Relaxed structures: P63/mmc Hf(10-11) on Pnma PtSi(100)

7 cells of Hf(10-11) on 6 of PtSi(100), with [2-1-1-3] along [001]; the film is strained by +0.8% and −0.2% in the plane and −0.2% along its normal. The learned potential PET-MAD placed the film on the substrate, for up to three pairs of terminations. DFT then relaxed up to 6 Å on each side of the interface, with the rest of the substrate held and the rest of the film rigid, and the same atoms of each slab alone.

The interface (Hf70Pt60Si60), relaxed in r2SCAN+rVV10:
190
Lattice="0 5.9317 0 -21.6368 0 0 0 0 38.4" pbc="T T F"
Si -20.744 0.511 7.016
Si -17.138 0.511 7.016
Si -13.532 0.511 7.016
Si -9.926 0.511 7.016
Si -6.319 0.511 7.016
Si -2.713 0.511 7.016
Pt -18.942 1.81 7.831
Pt -15.335 1.81 7.831
Pt -11.729 1.81 7.831
Pt -8.123 1.81 7.831
Pt -4.517 1.81 7.831
Pt -0.911 1.81 7.831
Pt -20.742 4.213 7.938
Pt -17.136 4.213 7.938
Pt -13.53 4.213 7.938
Pt -9.924 4.213 7.938
Pt -6.318 4.213 7.938
Pt -2.712 4.213 7.938
Si -18.937 5.472 8.78
Si -15.331 5.472 8.78
Si -11.725 5.472 8.78
Si -8.119 5.472 8.78
Si -4.513 5.472 8.78
Si -0.907 5.472 8.78
Si -20.74 2.467 9.612
Si -17.134 2.467 9.612
Si -13.527 2.467 9.612
Si -9.921 2.467 9.612
Si -6.315 2.467 9.612
Si -2.709 2.467 9.612
Pt -18.938 1.109 10.668
Pt -15.332 1.109 10.668
Pt -11.726 1.109 10.668
Pt -8.12 1.109 10.668
Pt -4.513 1.109 10.668
Pt -0.907 1.109 10.668
Pt -20.743 4.755 10.757
Pt -17.136 4.755 10.757
Pt -13.53 4.755 10.757
Pt -9.924 4.755 10.757
Pt -6.318 4.755 10.757
Pt -2.712 4.755 10.757
Si -18.938 3.408 11.632
Si -15.331 3.408 11.632
Si -11.725 3.408 11.632
Si -8.119 3.408 11.632
Si -4.513 3.408 11.632
Si -0.907 3.408 11.632
Si -20.735 0.491 12.498
Si -17.129 0.491 12.498
Si -13.523 0.491 12.498
Si -9.917 0.491 12.498
Si -6.311 0.491 12.498
Si -2.705 0.491 12.498
Pt -18.932 1.819 13.464
Pt -15.326 1.819 13.464
Pt -11.72 1.819 13.464
Pt -8.114 1.819 13.464
Pt -4.508 1.819 13.464
Pt -0.901 1.819 13.464
Pt -20.735 4.113 13.521
Pt -17.129 4.113 13.521
Pt -13.523 4.113 13.521
Pt -9.917 4.113 13.521
Pt -6.311 4.113 13.521
Pt -2.705 4.113 13.521
Si -18.932 5.441 14.488
Si -15.326 5.441 14.488
Si -11.72 5.441 14.488
Si -8.114 5.441 14.488
Si -4.508 5.441 14.488
Si -0.901 5.441 14.488
Si -20.725 2.498 15.288
Si -17.105 2.485 15.281
Si -13.482 2.467 15.303
Si -9.957 2.466 15.317
Si -6.355 2.507 15.313
Si -2.709 2.522 15.3
Pt -18.902 1.177 16.233
Pt -15.301 1.158 16.196
Pt -11.722 1.108 16.339
Pt -8.154 1.155 16.253
Pt -4.532 1.224 16.273
Pt -0.897 1.211 16.264
Pt -13.501 4.748 16.344
Pt -9.939 4.729 16.339
Pt -20.733 4.825 16.279
Pt -17.119 4.792 16.28
Pt -6.317 4.817 16.298
Pt -2.703 4.861 16.287
Si -15.326 3.445 17.294
Si -18.934 3.471 17.277
Si -4.494 3.547 17.269
Si -0.899 3.526 17.297
Si -11.779 3.34 17.4
Si -8.131 3.42 17.376
Si -17.182 0.485 18.044
Si -20.769 0.551 18.047
Si -6.243 0.59 18.079
Si -2.704 0.642 18.077
Si -13.512 0.35 18.199
Si -10.007 0.383 18.162
Pt -15.345 1.707 18.953
Pt -19.031 1.806 19.049
Pt -8.124 1.664 19.087
Pt -0.927 1.932 19.117
Pt -4.386 2.048 19.146
Pt -17.148 3.935 19.053
Pt -6.298 4.126 19.1
Pt -20.655 4.17 19.09
Pt -2.7 4.319 19.102
Pt -13.608 3.937 19.157
Pt -10.18 3.941 19.172
Pt -11.745 1.614 19.278
Si -8.277 5.15 19.636
Si -0.787 5.583 19.737
Si -4.603 5.78 19.818
Si -18.63 5.545 19.974
Si -15.573 5.473 20.022
Si -12.181 5.356 20.461
Hf -16.913 1.92 21.208
Hf -9.868 0.279 21.359
Hf -13.751 1.388 21.355
Hf -19.606 3.104 21.46
Hf -0.972 3.56 21.467
Hf -7.938 2.851 21.59
Hf -4.032 4.17 21.611
Hf -20.485 0.125 21.736
Hf -11.129 3.176 21.68
Hf -6.882 5.595 21.7
Hf -2.029 0.731 21.802
Hf -4.873 1.479 21.996
Hf -14.241 4.223 21.972
Hf -17.227 4.953 22.119
Hf -12.085 5.605 23.613
Hf -15.221 0.399 23.948
Hf -18.428 1.327 23.871
Hf -21.487 2.064 23.859
Hf -2.869 2.825 23.905
Hf -5.985 3.82 23.936
Hf -9.071 4.632 23.873
Hf -9.829 1.681 24.131
Hf -12.939 2.61 24.229
Hf -0.656 5.05 24.239
Hf -6.857 0.884 24.348
Hf -16.075 3.294 24.254
Hf -19.272 4.26 24.303
Hf -3.734 5.826 24.288
Hf -20.249 0.409 26.276
Hf -1.704 1.256 26.276
Hf -4.795 2.103 26.276
Hf -7.886 2.951 26.276
Hf -10.976 3.798 26.276
Hf -14.068 4.646 26.276
Hf -17.159 5.493 26.276
Hf -11.813 0.826 26.69
Hf -14.904 1.673 26.69
Hf -17.995 2.52 26.69
Hf -21.086 3.368 26.69
Hf -2.541 4.215 26.69
Hf -5.631 5.062 26.69
Hf -8.722 5.91 26.69
Hf -3.6 0.433 28.686
Hf -6.691 1.281 28.686
Hf -9.782 2.128 28.686
Hf -12.873 2.975 28.686
Hf -15.964 3.823 28.686
Hf -19.055 4.67 28.686
Hf -0.509 5.518 28.686
Hf -16.799 0.841 29.168
Hf -19.89 1.688 29.168
Hf -1.345 2.535 29.168
Hf -4.436 3.383 29.168
Hf -7.527 4.23 29.168
Hf -10.618 5.078 29.168
Hf -13.709 5.925 29.168
Hf -8.56 0.535 31.036
Hf -11.651 1.383 31.036
Hf -14.742 2.23 31.036
Hf -17.833 3.078 31.036
Hf -20.924 3.925 31.036
Hf -2.378 4.772 31.036
Hf -5.469 5.62 31.036
Hf -18.681 0.046 31.414
Hf -0.136 0.894 31.414
Hf -3.227 1.741 31.414
Hf -6.317 2.588 31.414
Hf -9.409 3.436 31.414
Hf -12.499 4.283 31.414
Hf -15.591 5.13 31.414

The strained slab of P63/mmc Hf(10-11) alone (Hf70), relaxed in r2SCAN+rVV10:
70
Lattice="0 5.9317 0 -21.6368 0 0 0 0 23.04" pbc="T T F"
Hf -10.275 0.431 6.574
Hf -13.366 1.278 6.574
Hf -16.457 2.125 6.574
Hf -19.548 2.973 6.574
Hf -1.002 3.82 6.574
Hf -4.093 4.668 6.574
Hf -7.184 5.515 6.574
Hf -1.862 0.789 6.974
Hf -4.953 1.636 6.974
Hf -8.044 2.484 6.974
Hf -11.135 3.331 6.974
Hf -14.226 4.178 6.974
Hf -17.317 5.026 6.974
Hf -20.408 5.873 6.974
Hf -15.251 0.475 8.877
Hf -18.342 1.323 8.877
Hf -21.433 2.17 8.877
Hf -2.887 3.017 8.877
Hf -5.978 3.865 8.877
Hf -9.069 4.712 8.877
Hf -12.16 5.559 8.877
Hf -3.736 0.026 9.3
Hf -6.827 0.873 9.3
Hf -9.918 1.72 9.3
Hf -13.009 2.568 9.3
Hf -16.1 3.415 9.3
Hf -19.191 4.263 9.3
Hf -0.645 5.11 9.3
Hf -20.258 0.436 11.312
Hf -1.712 1.284 11.312
Hf -4.803 2.131 11.312
Hf -7.894 2.978 11.312
Hf -10.985 3.826 11.312
Hf -14.076 4.673 11.312
Hf -17.167 5.521 11.312
Hf -8.731 0.006 11.726
Hf -11.822 0.853 11.726
Hf -14.913 1.7 11.726
Hf -18.004 2.548 11.726
Hf -21.095 3.395 11.726
Hf -2.549 4.242 11.726
Hf -5.64 5.09 11.726
Hf -3.609 0.461 13.722
Hf -6.699 1.308 13.722
Hf -9.79 2.156 13.722
Hf -12.881 3.003 13.722
Hf -15.973 3.85 13.722
Hf -19.063 4.698 13.722
Hf -0.518 5.545 13.722
Hf -13.717 0.021 14.204
Hf -16.808 0.868 14.204
Hf -19.899 1.716 14.204
Hf -1.353 2.563 14.204
Hf -4.444 3.41 14.204
Hf -7.535 4.258 14.204
Hf -10.626 5.105 14.204
Hf -8.569 0.563 16.072
Hf -11.66 1.41 16.072
Hf -14.751 2.258 16.072
Hf -17.842 3.105 16.072
Hf -20.933 3.953 16.072
Hf -2.387 4.8 16.072
Hf -5.478 5.647 16.072
Hf -18.69 0.074 16.45
Hf -0.144 0.921 16.45
Hf -3.235 1.768 16.45
Hf -6.326 2.616 16.45
Hf -9.417 3.463 16.45
Hf -12.508 4.311 16.45
Hf -15.599 5.158 16.45
